Relaxed surfaces of BaCu4P2 (R-3m)

Miller indices refer to the conventional cell with roughly a = 4.1 Å, c = 24.4 Å. A slab's termination, or an adsorbate's site, needn't be the most stable one. Unless it was free, the lattice is the bulk crystal's, which may come from another functional.

A (0001) slab (4 Ba, 16 Cu and 8 P atoms), relaxed in RPBE:
28
Lattice="4.1468 0 0 0 7.1824 0 0 0 32.2499" pbc="T T F"
Ba 0 0.057 8.205
P 2.073 5.927 10.1
P 0 2.382 10.217
Cu 0 4.77 10.44
Cu 2.073 1.166 10.527
Cu 2.073 3.547 11.403
Cu 0 0.058 11.549
Cu 2.073 5.939 12.484
Cu 0 2.457 12.573
Cu 2.073 1.176 13.521
Cu 0 4.817 13.56
P 2.073 3.597 13.819
P 0 7.17 13.881
Ba 0 2.401 16.112
Ba 2.073 5.979 16.138
P 2.073 1.21 18.368
P 0 4.783 18.431
Cu 0 0.021 18.729
Cu 2.073 3.563 18.69
Cu 2.073 5.922 19.677
Cu 0 2.44 19.766
Cu 2.073 1.139 20.701
Cu 0 4.833 20.847
Cu 0 0.031 21.723
Cu 2.073 3.61 21.809
P 2.073 5.998 22.033
P 0 2.452 22.15
Ba 2.073 1.14 24.045

A (0001) slab with H added as an adsorbate (8 Ba, 32 Cu, 1 H and 16 P atoms), relaxed in RPBE with the first 30 atoms held:
57
Lattice="4.1468 7.1824 0 -4.1468 7.1824 0 0 0 32.2499" pbc="T T F"
Ba 0 0.057 6.955
Ba 0 7.24 6.955
P -2.073 5.927 8.85
P 2.073 5.927 8.85
P 0 2.382 8.967
P 0 9.564 8.967
Cu 0 4.77 9.19
Cu 0 11.952 9.19
Cu -2.073 8.348 9.277
Cu 2.073 8.348 9.277
Cu -2.073 10.729 10.153
Cu 2.073 10.729 10.153
Cu 0 0.058 10.299
Cu 0 7.24 10.299
Cu -2.073 5.939 11.234
Cu 2.073 5.939 11.234
Cu 0 2.457 11.323
Cu 0 9.64 11.323
Cu 0 4.817 12.31
Cu -2.073 8.358 12.271
Cu 2.073 8.358 12.271
Cu 0 11.999 12.31
P -2.073 3.597 12.569
P 2.073 3.597 12.569
P 0 7.17 12.631
P 0 14.352 12.631
Ba 0 2.401 14.862
Ba -2.073 5.979 14.888
Ba 2.073 5.979 14.888
Ba 0 9.583 14.862
P 0 4.66 17.133
P -1.976 8.376 17.137
P 1.976 8.376 17.137
P 0 12.13 17.144
Cu 0 0.251 17.496
Cu 0 6.982 17.46
Cu -1.947 10.745 17.473
Cu 1.947 10.745 17.473
Cu 0 2.735 18.524
Cu -2.271 5.952 18.465
Cu 2.271 5.952 18.465
Cu 0 9.278 18.523
Cu 0 5.119 19.52
Cu -2.293 8.365 19.485
Cu 2.293 8.365 19.485
Cu 0 11.647 19.477
Cu -1.956 3.635 20.549
Cu 1.956 3.635 20.549
Cu 0 7.439 20.467
Cu 0 14.052 20.473
P 0 2.247 20.81
P -1.948 6.005 20.798
P 1.948 6.005 20.798
P 0 9.764 20.92
Ba -2.16 8.322 22.904
Ba 2.16 8.322 22.904
H 0 1.108 24.489

A (0001) slab (8 Ba, 32 Cu and 16 P atoms), relaxed in RPBE with the first 30 atoms held:
56
Lattice="4.1468 7.1824 0 -4.1468 7.1824 0 0 0 32.2499" pbc="T T F"
Ba 0 0.057 6.955
Ba 0 7.24 6.955
P -2.073 5.927 8.85
P 2.073 5.927 8.85
P 0 2.382 8.967
P 0 9.564 8.967
Cu 0 4.77 9.19
Cu 0 11.952 9.19
Cu -2.073 8.348 9.277
Cu 2.073 8.348 9.277
Cu -2.073 10.729 10.153
Cu 2.073 10.729 10.153
Cu 0 0.058 10.299
Cu 0 7.24 10.299
Cu -2.073 5.939 11.234
Cu 2.073 5.939 11.234
Cu 0 2.457 11.323
Cu 0 9.64 11.323
Cu 0 4.817 12.31
Cu -2.073 8.358 12.271
Cu 2.073 8.358 12.271
Cu 0 11.999 12.31
P -2.073 3.597 12.569
P 2.073 3.597 12.569
P 0 7.17 12.631
P 0 14.352 12.631
Ba 0 2.401 14.862
Ba -2.073 5.979 14.888
Ba 2.073 5.979 14.888
Ba 0 9.583 14.862
P 0 4.66 17.132
P -1.973 8.378 17.146
P 1.973 8.378 17.146
P 0 12.135 17.14
Cu 0 0.254 17.493
Cu 0 6.984 17.458
Cu -1.949 10.747 17.48
Cu 1.949 10.747 17.48
Cu 0 2.745 18.549
Cu -2.277 5.952 18.469
Cu 2.277 5.952 18.469
Cu 0 9.282 18.528
Cu 0 5.137 19.502
Cu -2.319 8.356 19.478
Cu 2.319 8.356 19.478
Cu 0 11.65 19.471
Cu 0 7.454 20.444
Cu -1.943 3.647 20.539
Cu 1.943 3.647 20.539
Cu 0 14.037 20.515
P -1.943 6.013 20.802
P 1.943 6.013 20.802
P 0 2.249 20.858
P 0 9.782 20.945
Ba -2.074 8.34 22.797
Ba 2.074 8.34 22.797

A (0001) slab with CO2H added as an adsorbate (8 Ba, 1 C, 32 Cu, 1 H, 2 O and 16 P atoms), relaxed in RPBE with the first 30 atoms held:
60
Lattice="4.1468 7.1824 0 -4.1468 7.1824 0 0 0 32.2499" pbc="T T F"
Ba 0 0.057 6.955
Ba 0 7.24 6.955
P -2.073 5.927 8.85
P 2.073 5.927 8.85
P 0 2.382 8.967
P 0 9.564 8.967
Cu 0 4.77 9.19
Cu 0 11.952 9.19
Cu -2.073 8.348 9.277
Cu 2.073 8.348 9.277
Cu -2.073 10.729 10.153
Cu 2.073 10.729 10.153
Cu 0 0.058 10.299
Cu 0 7.24 10.299
Cu -2.073 5.939 11.234
Cu 2.073 5.939 11.234
Cu 0 2.457 11.323
Cu 0 9.64 11.323
Cu 0 4.817 12.31
Cu -2.073 8.358 12.271
Cu 2.073 8.358 12.271
Cu 0 11.999 12.31
P -2.073 3.597 12.569
P 2.073 3.597 12.569
P 0 7.17 12.631
P 0 14.352 12.631
Ba 0 2.401 14.862
Ba -2.073 5.979 14.888
Ba 2.073 5.979 14.888
Ba 0 9.583 14.862
P -0.001 4.663 17.13
P -1.973 8.378 17.135
P 1.977 8.378 17.133
P 0.001 12.131 17.144
Cu 0.002 0.255 17.497
Cu 0.003 6.985 17.459
Cu -1.95 10.749 17.47
Cu 1.949 10.748 17.472
Cu -0.001 2.741 18.527
Cu -2.269 5.955 18.466
Cu 2.275 5.955 18.465
Cu -0.003 9.285 18.517
Cu 0.002 5.125 19.516
Cu -2.296 8.368 19.481
Cu 2.294 8.372 19.48
Cu 0.004 11.657 19.48
Cu 1.955 3.641 20.541
Cu 0.002 7.443 20.459
Cu -0.001 14.064 20.488
Cu -1.948 3.645 20.55
P 0.002 2.25 20.815
P -1.946 6.015 20.8
P 1.949 6.011 20.795
P 0.006 9.767 20.912
Ba 2.131 8.341 22.919
Ba -2.125 8.351 22.891
C -0.076 1.137 25.029
O 2.969 8.281 25.605
O -3.081 8.342 25.851
H -3.373 8.324 26.793

A (0001) slab with CO2H added as an adsorbate (8 Ba, 1 C, 32 Cu, 1 H, 2 O and 16 P atoms), relaxed in RPBE with the first 30 atoms held:
60
Lattice="4.1468 7.1824 0 -4.1468 7.1824 0 0 0 32.2499" pbc="T T F"
Ba 0 0.057 6.955
Ba 0 7.24 6.955
P -2.073 5.927 8.85
P 2.073 5.927 8.85
P 0 2.382 8.967
P 0 9.564 8.967
Cu 0 4.77 9.19
Cu 0 11.952 9.19
Cu -2.073 8.348 9.277
Cu 2.073 8.348 9.277
Cu -2.073 10.729 10.153
Cu 2.073 10.729 10.153
Cu 0 0.058 10.299
Cu 0 7.24 10.299
Cu -2.073 5.939 11.234
Cu 2.073 5.939 11.234
Cu 0 2.457 11.323
Cu 0 9.64 11.323
Cu 0 4.817 12.31
Cu -2.073 8.358 12.271
Cu 2.073 8.358 12.271
Cu 0 11.999 12.31
P -2.073 3.597 12.569
P 2.073 3.597 12.569
P 0 7.17 12.631
P 0 14.352 12.631
Ba 0 2.401 14.862
Ba -2.073 5.979 14.888
Ba 2.073 5.979 14.888
Ba 0 9.583 14.862
P -2.072 8.24 17.132
P 2.072 8.581 17.115
P 0.104 4.754 17.162
P -0.099 11.944 17.163
Cu -2.066 10.549 17.409
Cu -2.074 3.868 17.499
Cu 0.13 7.157 17.499
Cu 4.017 7.163 17.487
Cu -0.191 2.423 18.458
Cu 2.085 5.631 18.481
Cu 0.206 9.596 18.481
Cu -2.076 6.349 18.586
Cu 2.079 8.037 19.373
Cu -2.066 8.77 19.476
Cu -0.144 4.841 19.575
Cu 0.157 11.998 19.576
Cu -4.007 7.225 20.409
Cu -0.136 7.245 20.442
Cu 2.081 10.586 20.46
Cu 2.082 3.826 20.7
P 0.099 2.459 20.827
P 2.054 6.129 20.788
P -2.069 5.807 20.85
P -0.093 9.649 20.862
Ba 2.147 8.421 22.84
Ba -2.124 8.272 22.929
O -0.147 1.111 24.744
C -3.306 8.17 25.528
O 0.434 0.929 26.849
H -2.894 8.019 27.366

A (0001) slab with CO2H added as an adsorbate (8 Ba, 1 C, 32 Cu, 1 H, 2 O and 16 P atoms), relaxed in RPBE with the first 30 atoms held:
60
Lattice="4.1468 7.1824 0 -4.1468 7.1824 0 0 0 32.2499" pbc="T T F"
Ba 0 0.057 6.955
Ba 0 7.24 6.955
P -2.073 5.927 8.85
P 2.073 5.927 8.85
P 0 2.382 8.967
P 0 9.564 8.967
Cu 0 4.77 9.19
Cu 0 11.952 9.19
Cu -2.073 8.348 9.277
Cu 2.073 8.348 9.277
Cu -2.073 10.729 10.153
Cu 2.073 10.729 10.153
Cu 0 0.058 10.299
Cu 0 7.24 10.299
Cu -2.073 5.939 11.234
Cu 2.073 5.939 11.234
Cu 0 2.457 11.323
Cu 0 9.64 11.323
Cu 0 4.817 12.31
Cu -2.073 8.358 12.271
Cu 2.073 8.358 12.271
Cu 0 11.999 12.31
P -2.073 3.597 12.569
P 2.073 3.597 12.569
P 0 7.17 12.631
P 0 14.352 12.631
Ba 0 2.401 14.862
Ba -2.073 5.979 14.888
Ba 2.073 5.979 14.888
Ba 0 9.583 14.862
P -0.01 4.944 17.147
P -2.16 8.39 17.135
P 2.182 8.365 17.134
P -0.006 11.845 17.131
Cu -1.966 3.555 17.473
Cu 1.936 3.575 17.467
Cu 0 7.433 17.497
Cu 0.033 14.168 17.461
Cu 1.905 5.977 18.442
Cu -0.017 2.104 18.519
Cu -1.848 5.927 18.486
Cu -0.028 9.917 18.525
Cu 0.056 4.476 19.487
Cu -1.871 8.353 19.487
Cu 1.835 8.38 19.473
Cu 0.014 12.301 19.516
Cu -0.015 0.254 20.459
Cu -0.002 6.882 20.488
Cu 1.985 10.829 20.537
Cu -1.922 10.81 20.559
P -2.205 6.018 20.808
P 2.189 5.996 20.783
P 0.019 9.431 20.816
P 0.025 2.577 20.915
Ba -1.994 8.342 22.899
Ba 2.045 8.337 22.912
O -0.166 8.227 24.831
O 1.933 8.158 25.669
C 0.681 8.148 25.799
H 0.254 8.065 26.825

A (0001) slab (2 Ba, 8 Cu and 4 P atoms), relaxed in RPBE:
14
Lattice="4.1468 0 0 0 7.1824 0 0 0 24.025" pbc="T T F"
Ba 0 0.065 8.21
P 0 2.44 10.168
P 2.073 5.973 10.166
Cu 0 4.783 10.413
Cu 2.073 1.223 10.555
Cu 2.073 3.614 11.418
Cu 0 7.173 11.523
Cu 0 2.404 12.502
Cu 2.073 5.962 12.607
Cu 2.073 1.171 13.47
Cu 0 4.793 13.612
P 2.073 3.604 13.859
P 0 7.136 13.857
Ba 0 2.329 15.815

A (0001) slab with O added as an adsorbate (4 Ba, 16 Cu, 1 O and 8 P atoms), relaxed in RPBE with the first 18 atoms held:
29
Lattice="4.1468 7.1824 0 -4.1468 7.1824 0 0 0 24.025" pbc="T T F"
Ba 0 0.065 6.96
Ba 0 7.247 6.96
P 0 2.44 8.918
P -2.073 5.973 8.916
P 2.073 5.973 8.916
P 0 9.623 8.918
Cu 0 4.783 9.163
Cu 0 11.966 9.163
Cu -2.073 8.406 9.305
Cu 2.073 8.406 9.305
Cu -2.073 3.614 10.168
Cu 2.073 3.614 10.168
Cu 0 7.173 10.273
Cu 0 14.355 10.273
Cu 0 2.404 11.252
Cu 0 9.586 11.252
Cu -2.073 5.962 11.357
Cu 2.073 5.962 11.357
Cu -2.073 8.361 12.234
Cu 2.073 8.375 12.251
Cu 0 4.791 12.379
Cu 0 11.973 12.379
P -2.073 3.62 12.547
P 2.073 3.603 12.533
P 0.005 7.153 12.6
P -0.005 14.336 12.6
Ba 0.115 2.309 14.939
Ba -0.115 9.491 14.938
O -2.073 9.403 16.019

A (0001) slab (4 Ba, 16 Cu and 8 P atoms), relaxed in RPBE with the first 18 atoms held:
28
Lattice="4.1468 7.1824 0 -4.1468 7.1824 0 0 0 24.025" pbc="T T F"
Ba 0 0.065 6.96
Ba 0 7.247 6.96
P 0 2.44 8.918
P -2.073 5.973 8.916
P 2.073 5.973 8.916
P 0 9.623 8.918
Cu 0 4.783 9.163
Cu 0 11.966 9.163
Cu -2.073 8.406 9.305
Cu 2.073 8.406 9.305
Cu -2.073 3.614 10.168
Cu 2.073 3.614 10.168
Cu 0 7.173 10.273
Cu 0 14.355 10.273
Cu 0 2.404 11.252
Cu 0 9.586 11.252
Cu -2.073 5.962 11.357
Cu 2.073 5.962 11.357
Cu -2.073 8.354 12.221
Cu 2.073 8.354 12.221
Cu 0 4.795 12.358
Cu 0 11.977 12.358
P -2.073 3.606 12.607
P 2.073 3.606 12.607
P 0 7.138 12.608
P 0 14.321 12.608
Ba 0 2.335 14.566
Ba 0 9.517 14.566

A (11-20) slab with O added as an adsorbate (4 Ba, 16 Cu, 1 O and 8 P atoms), relaxed in RPBE with the first 14 atoms held:
29
Lattice="7.1824 0 0 2.3941 8.225 0 0 0 22.0202" pbc="T T F"
Ba 0 0 6.285
P 2.404 2.223 6.473
P 7.173 6.002 6.473
Cu 4.598 2.734 6.875
Cu 4.979 5.491 6.875
Cu 7.074 3.781 7.021
Cu 2.502 4.444 7.021
Ba 3.591 0 8.622
P 6.108 2.266 8.625
Cu 1.409 2.45 8.578
Cu 8.168 5.775 8.578
P 3.469 5.959 8.625
Cu 3.725 3.433 9.069
Cu 5.851 4.792 9.069
Cu 7.424 3.485 10.452
Cu 2.35 4.822 10.498
Cu 5.085 2.485 10.875
Cu 4.566 5.689 10.928
P 6.878 6.117 10.86
P 2.552 2.419 11.006
Ba 0.13 0.031 11.095
Cu 6.143 4.46 12.437
Cu 8.311 5.573 12.535
Cu 1.062 2.909 12.738
Cu 3.871 3.509 12.9
P 3.291 5.694 12.915
P 5.993 2.278 13.06
Ba 3.63 0.056 13.398
O 3.842 7.134 13.471

A (11-20) slab (4 Ba, 16 Cu and 8 P atoms), relaxed in RPBE with the first 14 atoms held:
28
Lattice="7.1824 0 0 2.3941 8.225 0 0 0 22.0202" pbc="T T F"
Ba 0 0 6.285
P 2.404 2.223 6.473
P 7.173 6.002 6.473
Cu 4.598 2.734 6.875
Cu 4.979 5.491 6.875
Cu 7.074 3.781 7.021
Cu 2.502 4.444 7.021
Ba 3.591 0 8.622
P 6.108 2.266 8.625
Cu 1.409 2.45 8.578
Cu 8.168 5.775 8.578
P 3.469 5.959 8.625
Cu 3.725 3.433 9.069
Cu 5.851 4.792 9.069
Cu 7.345 3.467 10.45
Cu 2.296 4.818 10.45
Ba 0.002 0.009 10.894
P 2.517 2.275 10.893
Cu 5.02 2.467 10.934
P 7.05 5.974 10.898
Cu 4.598 5.79 10.957
Cu 3.49 3.78 12.499
Cu 6.097 4.441 12.507
Cu 1.004 2.735 12.645
Cu 8.562 5.483 12.631
P 3.57 6.001 13.046
P 5.993 2.222 13.05
Ba 3.584 0.013 13.234

A (0001) slab (4 Ba, 16 Cu and 8 P atoms), relaxed in r2SCAN:
28
Lattice="4.058 0 0 0 7.0286 0 0 0 32.0938" pbc="T T F"
Ba 0 0.06 8.183
P 2.029 5.822 10.126
P 0 2.351 10.203
Cu 0 4.671 10.433
Cu 2.029 1.161 10.547
Cu 2.029 3.492 11.372
Cu 0 0.015 11.486
Cu 0 2.371 12.52
Cu 2.029 5.822 12.486
Cu 2.029 1.16 13.449
Cu 0 4.693 13.481
P 2.029 3.52 13.755
P 0 7.017 13.791
Ba 0 2.346 16.036
Ba 2.029 5.854 16.058
P 2.029 1.183 18.303
P 0 4.68 18.339
Cu 0 0.011 18.645
Cu 2.029 3.507 18.613
Cu 0 2.378 19.607
Cu 2.029 5.829 19.574
Cu 2.029 1.156 20.608
Cu 0 4.708 20.722
Cu 0 0.01 21.547
Cu 2.029 3.529 21.66
P 2.029 5.849 21.891
P 0 2.378 21.968
Ba 2.029 1.111 23.911

A (0001) slab with F added as an adsorbate (8 Ba, 32 Cu, 1 F and 16 P atoms), relaxed in r2SCAN with the first 30 atoms held:
57
Lattice="4.058 7.0286 0 -4.058 7.0286 0 0 0 32.0938" pbc="T T F"
Ba 0 0.06 6.933
Ba 0 7.089 6.933
P -2.029 5.822 8.876
P 2.029 5.822 8.876
P 0 2.351 8.953
P 0 9.38 8.953
Cu 0 4.671 9.183
Cu 0 11.7 9.183
Cu -2.029 8.19 9.297
Cu 2.029 8.19 9.297
Cu -2.029 10.521 10.122
Cu 2.029 10.521 10.122
Cu 0 0.015 10.236
Cu 0 7.044 10.236
Cu -2.029 5.822 11.236
Cu 2.029 5.822 11.236
Cu 0 2.371 11.27
Cu 0 9.4 11.27
Cu 0 4.693 12.231
Cu -2.029 8.189 12.199
Cu 2.029 8.189 12.199
Cu 0 11.722 12.231
P -2.029 3.52 12.505
P 2.029 3.52 12.505
P 0 7.017 12.541
P 0 14.046 12.541
Ba 0 2.346 14.786
Ba -2.029 5.854 14.808
Ba 2.029 5.854 14.808
Ba 0 9.374 14.786
P -0.002 4.571 17.05
P -1.944 8.202 17.06
P 1.943 8.196 17.06
P 0.001 11.854 17.057
Cu 0.002 0.217 17.412
Cu -0.002 6.849 17.386
Cu -1.916 10.529 17.39
Cu 1.916 10.521 17.391
Cu -2.197 5.827 18.338
Cu 2.197 5.837 18.338
Cu 0.004 2.631 18.38
Cu -0.002 9.111 18.397
Cu 0.001 4.968 19.4
Cu -2.22 8.18 19.375
Cu 2.22 8.19 19.375
Cu -0.003 11.441 19.371
Cu 0.002 7.254 20.294
Cu -0.002 13.787 20.321
Cu -1.925 3.547 20.383
Cu 1.924 3.541 20.382
P -1.921 5.866 20.643
P 1.922 5.862 20.644
P -0.001 2.213 20.651
P 0.001 9.539 20.75
Ba -2.111 8.152 22.763
Ba 2.111 8.151 22.763
F 0 1.063 24.271

A (0001) slab (8 Ba, 32 Cu and 16 P atoms), relaxed in r2SCAN with the first 30 atoms held:
56
Lattice="4.058 7.0286 0 -4.058 7.0286 0 0 0 32.0938" pbc="T T F"
Ba 0 0.06 6.933
Ba 0 7.089 6.933
P -2.029 5.822 8.876
P 2.029 5.822 8.876
P 0 2.351 8.953
P 0 9.38 8.953
Cu 0 4.671 9.183
Cu 0 11.7 9.183
Cu -2.029 8.19 9.297
Cu 2.029 8.19 9.297
Cu -2.029 10.521 10.122
Cu 2.029 10.521 10.122
Cu 0 0.015 10.236
Cu 0 7.044 10.236
Cu -2.029 5.822 11.236
Cu 2.029 5.822 11.236
Cu 0 2.371 11.27
Cu 0 9.4 11.27
Cu 0 4.693 12.231
Cu -2.029 8.189 12.199
Cu 2.029 8.189 12.199
Cu 0 11.722 12.231
P -2.029 3.52 12.505
P 2.029 3.52 12.505
P 0 7.017 12.541
P 0 14.046 12.541
Ba 0 2.346 14.786
Ba -2.029 5.854 14.808
Ba 2.029 5.854 14.808
Ba 0 9.374 14.786
P -0.001 4.57 17.051
P -1.942 8.203 17.066
P 1.941 8.198 17.066
P 0.001 11.856 17.053
Cu 0.002 0.224 17.422
Cu -0.003 6.854 17.38
Cu -1.917 10.523 17.398
Cu 1.918 10.517 17.398
Cu -2.204 5.82 18.337
Cu 2.202 5.828 18.335
Cu 0.003 2.654 18.424
Cu -0.001 9.114 18.41
Cu 0.001 4.997 19.384
Cu -2.249 8.163 19.363
Cu 2.251 8.17 19.363
Cu -0.004 11.443 19.369
Cu 0.002 7.279 20.269
Cu -1.91 3.545 20.363
Cu 1.907 3.541 20.363
Cu -0.001 13.768 20.361
P -1.912 5.869 20.64
P 1.914 5.865 20.64
P -0.001 2.196 20.704
P 0 9.557 20.775
Ba -2.021 8.155 22.663
Ba 2.021 8.153 22.663

A (0001) slab with O added as an adsorbate (8 Ba, 32 Cu, 1 O and 16 P atoms), relaxed in RPBE with the first 30 atoms held:
57
Lattice="4.1468 7.1824 0 -4.1468 7.1824 0 0 0 32.2499" pbc="T T F"
Ba 0 0.057 6.955
Ba 0 7.24 6.955
P -2.073 5.927 8.85
P 2.073 5.927 8.85
P 0 2.382 8.967
P 0 9.564 8.967
Cu 0 4.77 9.19
Cu 0 11.952 9.19
Cu -2.073 8.348 9.277
Cu 2.073 8.348 9.277
Cu -2.073 10.729 10.153
Cu 2.073 10.729 10.153
Cu 0 0.058 10.299
Cu 0 7.24 10.299
Cu -2.073 5.939 11.234
Cu 2.073 5.939 11.234
Cu 0 2.457 11.323
Cu 0 9.64 11.323
Cu 0 4.817 12.31
Cu -2.073 8.358 12.271
Cu 2.073 8.358 12.271
Cu 0 11.999 12.31
P -2.073 3.597 12.569
P 2.073 3.597 12.569
P 0 7.17 12.631
P 0 14.352 12.631
Ba 0 2.401 14.862
Ba -2.073 5.979 14.888
Ba 2.073 5.979 14.888
Ba 0 9.583 14.862
P 0 4.655 17.114
P -1.975 8.369 17.118
P 1.975 8.369 17.118
P 0 12.135 17.12
Cu 0 0.263 17.502
Cu 0 6.972 17.458
Cu -1.943 10.747 17.485
Cu 1.943 10.747 17.485
Cu -2.269 5.972 18.445
Cu 2.269 5.972 18.445
Cu 0 2.735 18.521
Cu 0 9.269 18.497
Cu 0 5.106 19.525
Cu -2.265 8.379 19.504
Cu 2.265 8.379 19.504
Cu 0 11.663 19.464
Cu -1.953 3.619 20.54
Cu 1.953 3.619 20.54
Cu 0 7.418 20.491
Cu 0 14.084 20.461
P 0 2.228 20.788
P -1.959 5.996 20.777
P 1.959 5.996 20.777
P 0 9.747 20.844
Ba -2.19 8.28 23.174
Ba 2.19 8.28 23.174
O 0 1.004 24.258

A (0001) slab with OH added as an adsorbate (8 Ba, 32 Cu, 1 H, 1 O and 16 P atoms), relaxed in RPBE with the first 30 atoms held:
58
Lattice="4.1468 7.1824 0 -4.1468 7.1824 0 0 0 32.2499" pbc="T T F"
Ba 0 0.057 6.955
Ba 0 7.24 6.955
P -2.073 5.927 8.85
P 2.073 5.927 8.85
P 0 2.382 8.967
P 0 9.564 8.967
Cu 0 4.77 9.19
Cu 0 11.952 9.19
Cu -2.073 8.348 9.277
Cu 2.073 8.348 9.277
Cu -2.073 10.729 10.153
Cu 2.073 10.729 10.153
Cu 0 0.058 10.299
Cu 0 7.24 10.299
Cu -2.073 5.939 11.234
Cu 2.073 5.939 11.234
Cu 0 2.457 11.323
Cu 0 9.64 11.323
Cu 0 4.817 12.31
Cu -2.073 8.358 12.271
Cu 2.073 8.358 12.271
Cu 0 11.999 12.31
P -2.073 3.597 12.569
P 2.073 3.597 12.569
P 0 7.17 12.631
P 0 14.352 12.631
Ba 0 2.401 14.862
Ba -2.073 5.979 14.888
Ba 2.073 5.979 14.888
Ba 0 9.583 14.862
P -0.011 4.66 17.131
P -1.961 8.352 17.137
P 1.994 8.402 17.133
P -0.018 12.119 17.144
Cu -0.004 0.254 17.507
Cu 0.056 6.988 17.457
Cu -1.989 10.728 17.471
Cu 1.935 10.773 17.464
Cu -2.216 6.01 18.43
Cu 2.31 5.909 18.487
Cu -0.024 9.307 18.492
Cu -0.051 2.736 18.553
Cu 0.019 5.106 19.515
Cu 2.263 8.335 19.489
Cu -2.325 8.402 19.477
Cu 0.091 11.693 19.5
Cu -0.037 7.425 20.405
Cu 1.983 3.649 20.531
Cu -0.006 14.09 20.526
Cu -1.899 3.604 20.559
P -1.98 5.97 20.78
P 1.942 6.018 20.798
P 0.026 2.232 20.853
P 0.021 9.752 20.863
Ba -1.95 8.321 22.904
Ba 1.963 8.339 22.916
O 0.001 8.212 24.595
H -0.001 8.11 25.558
